Relaxed crystal structures

Fe8Sn (R-3), relaxed in r2SCAN:
{"group": "R-3", "cell": {"a": 7.172, "c": 7.658}, "sites": [["Sn", "3a", 0, 0, 0], ["Fe", "6c", 0, 0, 0.3411], ["Fe", "18f", 0.3458, 0.001, 0.1156]]}

Fe9Sn (P4/m), relaxed in r2SCAN:
{"group": "P4/m", "cell": {"a": 6.466, "c": 3.023}, "sites": [["Sn", "1a", 0, 0, 0], ["Fe", "1d", 0.5, 0.5, 0.5], ["Fe", "4j", 0.2034, 0.3924, 0], ["Fe", "4k", 0.3234, 0.1064, 0.5]]}
